Relaxed point defects in Ca2ZnN2 (I4/mmm)

Each is one defect in a periodic cell, named by the atoms that it adds and removes. Nearby atoms may have rearranged, and its site needn't be the most stable one. Unless it was free, the lattice is the bulk crystal's, which may come from another functional.

Na in place of one Ca atom (Ca23N24NaZn12, charge +1), loosely relaxed in r2SCAN+rVV10:
60
Lattice="7.1136 -7.1136 0 8.892 1.7784 -6.2385 8.892 1.7784 6.2385" pbc="T T T"
Ca 10.733 -0.188 -4.68
N 12.448 -1.821 -4.478
Ca 14.15 -3.5 -4.217
Ca 17.773 -3.644 -4.109
N 10.38 1.044 -2.847
Ca 8.799 -1.817 -2.082
Ca 12.429 -1.786 -2.073
N 10.574 0.11 -2.069
Ca 16.002 1.801 -2.06
Ca 8.863 -5.341 -2.028
Ca 12.456 -5.321 -2.03
Ca 5.307 -1.782 -2.04
Ca 15.977 -1.784 -2.021
Ca 19.547 -1.729 -2.034
Ca 12.527 1.925 -2.027
N 14.11 -3.451 -1.859
N 14.11 0.038 -1.851
N 17.736 0.036 -1.882
N 7.088 -3.543 -1.831
N 10.63 -3.461 -1.827
N 21.347 -3.509 -1.844
N 17.807 -3.413 -1.754
N 3.548 0.023 -1.846
N 7.116 -0.005 -1.848
Na 15.776 -5.143 -1.717
Zn 17.701 -0.018 -0.067
Zn 7.097 -3.615 -0.002
Zn 10.623 -3.554 -0.004
Zn 17.784 -3.6 0.036
Zn 14.156 -3.493 -0.038
Zn 21.385 -3.526 -0.016
Zn 3.536 0.04 -0.031
Zn 7.106 -0.005 -0.03
Zn 14.155 0.019 -0.024
Zn 10.752 0.268 -0.033
N 10.635 -0.054 1.748
N 7.096 -3.644 1.829
N 10.625 -3.61 1.818
N 21.383 -3.56 1.815
N 14.203 -3.546 1.779
N 3.56 -0.03 1.795
N 7.076 -0.017 1.793
N 14.212 0.004 1.801
N 17.772 0.014 1.763
N 17.776 -3.566 1.865
Ca 12.446 -5.308 1.986
Ca 15.973 -5.322 1.97
Ca 5.327 -1.772 2
Ca 8.857 -1.805 1.972
Ca 12.419 -1.78 1.981
Ca 15.981 -1.792 1.993
Ca 19.523 -1.817 2.009
Ca 15.944 1.722 2.025
Ca 12.453 1.813 2.012
Ca 14.225 -3.553 4.167
Ca 10.628 0.03 4.155
N 15.98 -5.328 4.362
N 12.423 -1.747 4.365
Zn 15.942 -5.301 6.21
Zn 12.504 -1.848 6.17

Na in place of one Ca atom (Ca23N24NaZn12, atomic moments summing to 0.6 μB), loosely relaxed in r2SCAN+rVV10:
60
Lattice="7.1136 -7.1136 0 8.892 1.7784 -6.2385 8.892 1.7784 6.2385" pbc="T T T"
Zn 15.926 -5.251 -6.198
Ca 10.736 -0.057 -4.668
N 12.447 -1.771 -4.489
Ca 14.154 -3.472 -4.23
N 10.584 0.066 -2.51
Ca 8.86 -5.301 -2.06
Ca 12.476 -5.285 -2.058
Ca 5.301 -1.756 -2.062
Ca 8.803 -1.753 -2.146
Ca 15.969 -1.785 -2.073
Ca 19.524 -1.755 -2.079
Ca 12.4 -1.745 -2.091
Ca 12.373 1.803 -2.092
Ca 15.966 1.795 -2.076
Na 15.927 -5.274 -1.941
N 7.077 -3.533 -1.89
N 10.623 -3.496 -1.91
N 14.14 -3.466 -1.878
N 17.767 -3.53 -1.885
N 21.295 -3.543 -1.881
N 7.054 0.001 -1.91
N 14.15 0.034 -1.889
N 17.722 0.007 -1.913
N 3.556 0.077 -1.852
N 10.401 -0.157 -1.283
Zn 7.093 -3.558 -0.062
Zn 17.763 -3.61 -0.058
Zn 10.641 -3.503 -0.084
Zn 14.192 -3.524 -0.058
Zn 21.335 -3.537 -0.055
Zn 7.108 0.034 -0.086
Zn 14.102 0.043 -0.056
Zn 17.677 -0.022 -0.105
Zn 3.579 0.114 -0.053
Zn 10.978 0.316 0.345
N 10.654 -3.518 1.744
N 7.098 0.023 1.746
N 17.735 0.028 1.701
N 7.089 -3.581 1.765
N 14.203 -3.539 1.771
N 17.767 -3.531 1.778
N 21.387 -3.514 1.775
N 3.51 0.04 1.751
N 14.203 0.027 1.781
Ca 15.96 -1.771 1.947
Ca 12.433 -5.305 1.974
Ca 15.979 -5.307 2.005
Ca 8.932 -5.247 1.999
Ca 12.429 -1.753 2.025
Ca 19.515 -1.763 1.957
Ca 5.321 -1.735 1.977
Ca 8.896 -1.719 1.965
Ca 15.93 1.739 1.98
N 10.662 0.042 2.073
Ca 12.48 1.864 2.072
Ca 14.207 -3.55 4.162
Ca 10.628 0.04 4.285
N 15.952 -5.3 4.43
N 12.43 -1.779 4.381
Zn 12.501 -1.837 6.176
